Relaxed surfaces of AgPt3 (R-3m)

Miller indices refer to the conventional cell with roughly a = 2.8 Å, c = 112.3 Å. A slab's termination, or an adsorbate's site, needn't be the most stable one. Unless it was free, the lattice is the bulk crystal's, which may come from another functional.

A (0001) slab (4 Ag and 12 Pt atoms), relaxed in RPBE:
16
Lattice="2.8244 0 0 -1.4122 2.446 0 0 0 49.8453" pbc="T T F"
Ag 0 0 7.204
Pt 0 1.631 9.62
Pt 1.412 0.815 11.954
Pt 0 0 14.264
Pt 0 1.631 16.595
Ag 1.412 0.815 19.017
Pt 0 0 21.44
Pt 0 1.631 23.767
Pt 1.412 0.815 26.078
Pt 0 0 28.406
Ag 0 1.631 30.828
Pt 1.412 0.815 33.251
Pt 0 0 35.581
Pt 0 1.631 37.891
Pt 1.412 0.815 40.225
Ag 0 0 42.641

A (0001) slab with CO added as an adsorbate (16 Ag, 1 C, 1 O and 48 Pt atoms), relaxed in RPBE with the first 56 atoms held:
66
Lattice="5.6488 0 0 -2.8244 4.892 0 0 0 49.8453" pbc="T T F"
Ag 0 0 5.954
Ag 2.824 0 5.954
Ag -1.412 2.446 5.954
Ag 1.412 2.446 5.954
Pt 0 1.631 8.37
Pt 2.824 1.631 8.37
Pt -1.412 4.077 8.37
Pt 1.412 4.077 8.37
Pt 1.412 0.815 10.704
Pt 4.237 0.815 10.704
Pt 0 3.261 10.704
Pt 2.824 3.261 10.704
Pt 0 0 13.014
Pt 2.824 0 13.014
Pt -1.412 2.446 13.014
Pt 1.412 2.446 13.014
Pt 0 1.631 15.345
Pt 2.824 1.631 15.345
Pt -1.412 4.077 15.345
Pt 1.412 4.077 15.345
Ag 1.412 0.815 17.767
Ag 4.237 0.815 17.767
Ag 0 3.261 17.767
Ag 2.824 3.261 17.767
Pt 0 0 20.19
Pt 2.824 0 20.19
Pt -1.412 2.446 20.19
Pt 1.412 2.446 20.19
Pt 0 1.631 22.517
Pt 2.824 1.631 22.517
Pt -1.412 4.077 22.517
Pt 1.412 4.077 22.517
Pt 1.412 0.815 24.828
Pt 4.237 0.815 24.828
Pt 0 3.261 24.828
Pt 2.824 3.261 24.828
Pt 0 0 27.156
Pt 2.824 0 27.156
Pt -1.412 2.446 27.156
Pt 1.412 2.446 27.156
Ag 0 1.631 29.578
Ag 2.824 1.631 29.578
Ag -1.412 4.077 29.578
Ag 1.412 4.077 29.578
Pt 1.412 0.815 32.001
Pt 4.237 0.815 32.001
Pt 0 3.261 32.001
Pt 2.824 3.261 32.001
Pt 0 0 34.331
Pt 2.824 0 34.331
Pt -1.412 2.446 34.331
Pt 1.412 2.446 34.331
Pt 0 1.631 36.641
Pt 2.824 1.631 36.641
Pt -1.412 4.077 36.641
Pt 1.412 4.077 36.641
Pt 1.407 0.811 38.983
Pt 4.243 0.811 38.983
Pt 0.001 3.26 38.965
Pt 2.825 3.267 38.983
Ag -1.409 2.445 41.363
Ag 1.411 2.445 41.363
Ag 0.002 4.888 41.363
Ag -2.823 4.89 41.46
C -2.804 4.872 43.607
O -2.789 4.857 44.755

A (0001) slab with CO added as an adsorbate (16 Ag, 1 C, 1 O and 48 Pt atoms), relaxed in RPBE with the first 56 atoms held:
66
Lattice="5.6488 0 0 -2.8244 4.892 0 0 0 49.8453" pbc="T T F"
Ag 0 0 5.954
Ag 2.824 0 5.954
Ag -1.412 2.446 5.954
Ag 1.412 2.446 5.954
Pt 0 1.631 8.37
Pt 2.824 1.631 8.37
Pt -1.412 4.077 8.37
Pt 1.412 4.077 8.37
Pt 1.412 0.815 10.704
Pt 4.237 0.815 10.704
Pt 0 3.261 10.704
Pt 2.824 3.261 10.704
Pt 0 0 13.014
Pt 2.824 0 13.014
Pt -1.412 2.446 13.014
Pt 1.412 2.446 13.014
Pt 0 1.631 15.345
Pt 2.824 1.631 15.345
Pt -1.412 4.077 15.345
Pt 1.412 4.077 15.345
Ag 1.412 0.815 17.767
Ag 4.237 0.815 17.767
Ag 0 3.261 17.767
Ag 2.824 3.261 17.767
Pt 0 0 20.19
Pt 2.824 0 20.19
Pt -1.412 2.446 20.19
Pt 1.412 2.446 20.19
Pt 0 1.631 22.517
Pt 2.824 1.631 22.517
Pt -1.412 4.077 22.517
Pt 1.412 4.077 22.517
Pt 1.412 0.815 24.828
Pt 4.237 0.815 24.828
Pt 0 3.261 24.828
Pt 2.824 3.261 24.828
Pt 0 0 27.156
Pt 2.824 0 27.156
Pt -1.412 2.446 27.156
Pt 1.412 2.446 27.156
Ag 0 1.631 29.578
Ag 2.824 1.631 29.578
Ag -1.412 4.077 29.578
Ag 1.412 4.077 29.578
Pt 1.412 0.815 32.001
Pt 4.237 0.815 32.001
Pt 0 3.261 32.001
Pt 2.824 3.261 32.001
Pt 0 0 34.331
Pt 2.824 0 34.331
Pt -1.412 2.446 34.331
Pt 1.412 2.446 34.331
Pt 0 1.631 36.641
Pt 2.824 1.631 36.641
Pt -1.412 4.077 36.641
Pt 1.412 4.077 36.641
Pt 1.41 0.811 38.976
Pt 4.224 0.823 39.005
Pt -0.004 3.263 38.96
Pt 2.827 3.265 38.976
Ag 1.425 2.438 41.342
Ag 5.624 0.014 41.378
Ag 2.821 0.006 41.455
Ag 4.229 2.446 41.455
C -0.791 3.718 43.24
O -0.82 3.735 44.399
